Relaxed surfaces of Nb9Ni2S6 (P-62m)

Miller indices refer to the conventional cell with roughly a = 10.2 Å, c = 3.4 Å. A slab's termination, or an adsorbate's site, needn't be the most stable one. Unless it was free, the lattice is the bulk crystal's, which may come from another functional.

A (10-10) slab (36 Nb, 8 Ni and 24 S atoms), relaxed in r2SCAN+rVV10:
68
Lattice="3.3888 0 0 0 20.3958 0 0 0 32.4433" pbc="T T F"
S 1.694 7.417 7.164
S 0 3.414 7.27
Nb 0 5.781 7.686
Nb 1.694 3.663 9.095
Nb 1.694 13.944 9.441
S 1.694 1.375 9.748
Nb 1.694 6.837 9.699
S 1.694 11.606 9.733
S 0 8.685 9.987
Nb 1.694 17.029 10.006
S 0 18.832 9.974
Ni 0 4.998 10.402
Ni 0 15.247 10.461
Nb 0 2.257 11.387
Nb 1.694 9.856 11.412
Nb 0 12.518 11.386
Nb 1.694 20.065 11.409
Nb 1.694 4.737 12.172
Nb 0 7.417 12.186
Nb 0 17.59 12.238
Nb 1.694 14.909 12.327
Ni 0 10.165 13.244
Ni 0 20.386 13.27
S 0 3.542 13.566
S 0 13.694 13.623
S 1.694 6.48 13.785
Nb 1.694 1.739 13.887
Nb 1.694 11.888 13.912
S 1.694 16.691 13.888
Nb 1.694 8.763 14.469
Nb 1.694 19.011 14.496
Nb 0 0.494 16.222
S 1.694 2.332 16.222
S 0 8.114 16.222
Nb 0 10.629 16.222
S 1.694 12.472 16.222
S 0 18.382 16.222
Nb 1.694 19.011 17.947
Nb 1.694 8.763 17.974
Nb 1.694 11.888 18.531
Nb 1.694 1.739 18.557
S 1.694 16.691 18.555
S 1.694 6.48 18.658
S 0 13.694 18.82
S 0 3.542 18.877
Ni 0 10.165 19.199
Ni 0 20.386 19.174
Nb 1.694 14.909 20.116
Nb 0 17.59 20.205
Nb 1.694 4.737 20.271
Nb 0 7.417 20.257
Nb 1.694 9.856 21.031
Nb 1.694 20.065 21.034
Nb 0 2.257 21.056
Nb 0 12.518 21.057
Ni 0 4.998 22.042
Ni 0 15.247 21.982
Nb 1.694 17.029 22.437
S 0 8.685 22.456
S 0 18.832 22.469
S 1.694 1.375 22.695
Nb 1.694 6.837 22.744
S 1.694 11.606 22.71
Nb 1.694 13.944 23.002
Nb 1.694 3.663 23.349
Nb 0 5.781 24.757
S 0 3.414 25.173
S 1.694 7.417 25.279

A (10-10) slab (18 Nb, 4 Ni and 12 S atoms), relaxed in r2SCAN+rVV10 with the first 14 atoms held:
34
Lattice="3.3888 0 0 0 10.1979 0 0 0 30.7037" pbc="T T F"
Nb 1.694 4.764 12.163
Nb 0 7.408 12.223
Ni 0 0 13.278
S 0 3.57 13.574
S 1.694 6.487 13.818
Nb 1.694 1.751 13.902
Nb 1.694 8.781 14.482
Nb 0 0.482 16.222
S 1.694 2.324 16.222
S 0 8.157 16.222
Nb 1.694 8.781 17.961
Nb 1.694 1.751 18.541
S 1.694 6.487 18.625
S 0 3.57 18.87
S 1.694 7.41 7.168
S 0 3.412 7.284
Nb 0 5.78 7.676
Nb 1.694 3.658 9.104
Nb 1.694 6.846 9.703
S 1.694 1.377 9.772
S 0 8.672 10.018
Ni 0 5.022 10.397
Nb 0 2.29 11.396
Nb 1.694 9.86 11.437
Ni 0 10.194 19.192
Nb 1.694 4.735 20.205
Nb 0 7.418 20.252
Nb 0 2.322 21.073
Nb 1.694 9.897 21.056
Ni 0 5.068 22.059
Nb 1.694 6.868 22.488
S 0 8.681 22.507
S 1.694 1.438 22.739
Nb 1.694 3.776 23.064

A (11-20) slab (27 Nb, 6 Ni and 18 S atoms), relaxed in r2SCAN+rVV10 with the first 25 atoms held:
51
Lattice="3.3888 0 0 0 17.6633 0 0 0 30.5892" pbc="T T F"
Nb 1.694 7.092 12.377
Nb 1.694 10.571 12.377
S 0 2.648 12.489
S 0 15.015 12.489
S 0 8.832 13.001
S 1.694 0 13.735
Nb 0 4.833 13.75
Nb 0 12.83 13.75
Nb 1.694 2.319 14.308
Nb 1.694 15.344 14.308
S 1.694 6.428 14.671
S 1.694 11.235 14.671
Nb 0 0 15.577
Ni 0 2.944 16.059
Ni 0 14.719 16.059
Nb 1.694 4.773 16.394
Nb 1.694 12.891 16.394
Nb 1.694 1.74 17.476
Nb 1.694 15.924 17.476
S 0 6.184 17.588
S 0 11.48 17.588
S 0 0 18.1
Nb 0 3.999 18.849
S 1.694 8.832 18.834
Nb 0 13.665 18.849
S 0 5.808 7.489
S 0 11.855 7.489
S 1.694 8.832 8.571
Nb 0 3.951 8.997
Nb 0 13.712 8.997
Nb 1.694 6.529 9.179
Nb 1.694 11.134 9.179
S 1.694 2.287 9.381
S 1.694 15.376 9.381
Nb 0 8.832 10.464
Ni 0 5.973 10.986
Ni 0 11.69 10.986
Nb 1.694 4.056 11.283
Nb 1.694 13.607 11.283
Nb 1.694 6.52 19.371
Nb 1.694 11.143 19.371
S 1.694 2.396 19.834
S 1.694 15.267 19.834
Nb 0 8.832 20.695
Ni 0 5.846 21.13
Ni 0 11.817 21.13
Nb 1.694 4.248 21.324
Nb 1.694 13.415 21.324
Nb 1.694 7.294 22.386
Nb 1.694 10.37 22.386
S 0 8.832 23.384

A (21-30) slab (36 Nb, 8 Ni and 24 S atoms), relaxed in r2SCAN+rVV10 with the first 39 atoms held:
68
Lattice="3.3888 0 0 0 26.9811 0 0 0 30.8048" pbc="T T F"
S 0 7.325 11.729
Ni 0 25.054 11.953
S 1.694 16.65 12.157
Nb 1.694 2.94 12.458
S 1.694 10.161 12.452
Nb 1.694 12.546 12.576
Nb 1.694 23.321 12.627
Nb 1.694 26.504 13.116
S 0 1.349 13.401
Nb 0 5.418 13.38
Nb 1.694 7.991 13.453
S 0 22.162 14.066
Ni 0 13.491 14.178
Nb 1.694 15.35 14.161
Nb 0 10.509 14.261
S 1.694 4.025 14.586
Nb 0 24.545 14.892
S 0 16.961 15.067
Ni 0 7.709 15.291
S 1.694 26.286 15.495
Nb 1.694 12.576 15.796
S 1.694 19.797 15.79
Nb 1.694 22.182 15.914
Nb 1.694 5.976 15.965
Nb 1.694 9.159 16.454
S 0 10.985 16.739
Nb 0 15.054 16.719
Nb 1.694 17.627 16.791
S 0 4.816 17.404
Ni 0 23.127 17.516
Nb 1.694 24.986 17.499
Nb 0 20.145 17.599
S 1.694 13.661 17.924
Nb 0 7.2 18.23
S 0 26.597 18.405
Ni 0 17.345 18.629
S 1.694 8.941 18.833
S 1.694 2.452 19.129
Nb 1.694 22.212 19.134
S 0 3.233 7.422
Nb 0 5.345 8.548
S 1.694 7.05 8.6
S 0 24.285 8.557
S 1.694 0.476 9.061
Nb 1.694 2.856 9.221
Nb 1.694 25.305 10.079
Nb 0 22.749 10.392
Nb 1.694 5.704 10.816
S 0 12.843 10.759
Nb 0 0.844 10.918
Ni 0 3.759 10.882
S 1.694 21.206 11.113
Nb 0 14.956 11.875
Nb 1.694 15.74 19.054
Nb 1.694 4.821 19.22
Nb 1.694 18.904 19.592
Nb 1.694 0.287 20.095
S 0 20.616 20.142
Nb 0 24.698 20.067
Nb 1.694 7.437 20.679
Ni 0 5.825 20.812
Nb 0 2.809 20.955
S 1.694 23.311 21.323
Ni 0 26.948 21.947
Nb 1.694 4.644 22.32
Nb 1.694 25.414 22.438
Nb 1.694 1.619 22.909
S 0 3.323 23.591
